Relaxed point defects in La13Cs11N2S23 (Pm)

Each is one defect in a periodic cell, named by the atoms that it adds and removes. Nearby atoms may have rearranged, and its site needn't be the most stable one. Unless it was free, the lattice is the bulk crystal's, which may come from another functional.

One La vacancy (Cs22La25N4S46, net moment 1 μB), relaxed in r2SCAN:
97
Lattice="15.0631 0 0.0532 20.0592 12.9308 -7.8109 10.067 12.9308 7.9173" pbc="T T T"
N 21.882 12.931 -5.375
S 26.379 10.825 -5.287
S 26.379 15.036 -5.287
S 18.704 10.756 -5.192
N 23.035 12.931 -5.177
S 30.098 12.931 -5.195
S 33.767 15.106 -5.139
La 13.782 6.441 -3.871
La 25.078 8.619 -3.861
La 25.078 17.243 -3.861
La 21.235 10.68 -3.838
La 21.235 15.181 -3.838
La 28.845 19.421 -3.818
La 17.525 8.605 -3.745
La 28.866 10.77 -3.704
La 17.525 12.931 -3.739
La 25.251 12.931 -3.709
La 28.866 15.092 -3.704
La 32.588 17.257 -3.692
S 12.52 4.311 -2.379
S 16.317 6.351 -2.383
S 23.808 6.475 -2.379
S 12.486 8.595 -2.37
S 23.775 10.813 -2.412
S 20.136 12.931 -2.396
S 23.775 15.048 -2.412
S 20.069 8.603 -2.327
S 27.549 17.266 -2.317
S 35.132 17.259 -2.273
S 38.871 19.387 -2.325
S 31.38 19.51 -2.33
S 27.583 21.551 -2.326
S 27.684 12.931 -2.094
S 16.187 10.912 -2.033
S 31.25 14.949 -1.979
Cs 3.757 2.088 -0.087
Cs 7.521 4.245 -0.009
Cs 18.876 6.363 0.033
Cs 33.883 23.773 0.019
Cs 11.362 2.057 0.073
Cs 15.024 4.065 0.06
Cs 11.249 6.39 0.07
Cs 15.035 8.405 0.053
Cs 22.592 8.614 0.096
Cs 26.207 10.712 0.103
Cs 22.588 12.931 0.105
Cs 26.207 15.15 0.103
Cs 22.592 17.248 0.096
Cs 30.098 17.457 0.106
Cs 26.312 19.472 0.123
Cs 33.939 19.499 0.086
Cs 37.647 21.617 0.098
Cs 30.087 21.797 0.113
Cs 18.846 10.947 0.203
Cs 18.846 14.914 0.203
Cs 41.488 23.804 0.179
La 15.134 12.931 0.417
N 16.809 12.931 1.892
S 13.862 10.918 2.142
S 28.925 14.944 2.195
S 17.638 8.589 2.409
S 17.568 4.272 2.486
S 6.304 6.43 2.466
S 13.791 6.37 2.531
S 10.044 8.603 2.493
S 21.38 10.746 2.512
S 25.097 12.931 2.531
S 21.38 15.116 2.512
S 25.107 17.259 2.546
S 32.701 17.272 2.463
S 21.367 19.432 2.519
S 32.631 21.589 2.54
S 10.065 4.255 2.592
S 28.854 19.491 2.584
S 25.128 21.607 2.645
N 17.882 12.931 2.742
La 16.474 11.003 3.651
La 16.474 14.858 3.651
La 12.594 8.65 3.906
La 19.936 12.931 3.943
La 16.33 6.538 3.975
La 20.099 8.638 4.002
La 27.616 12.931 3.975
La 20.099 17.224 4.002
La 27.657 17.212 3.959
La 31.393 19.324 4.028
La 23.84 10.814 4.073
La 23.84 15.047 4.073
S 15.103 8.751 5.332
S 15.102 12.931 5.345
S 11.393 10.775 5.374
S 26.456 15.087 5.428
S 30.166 17.111 5.385
S 18.82 10.747 5.471
S 22.559 12.931 5.476
S 18.82 15.115 5.471
Cs 17.626 12.931 7.899
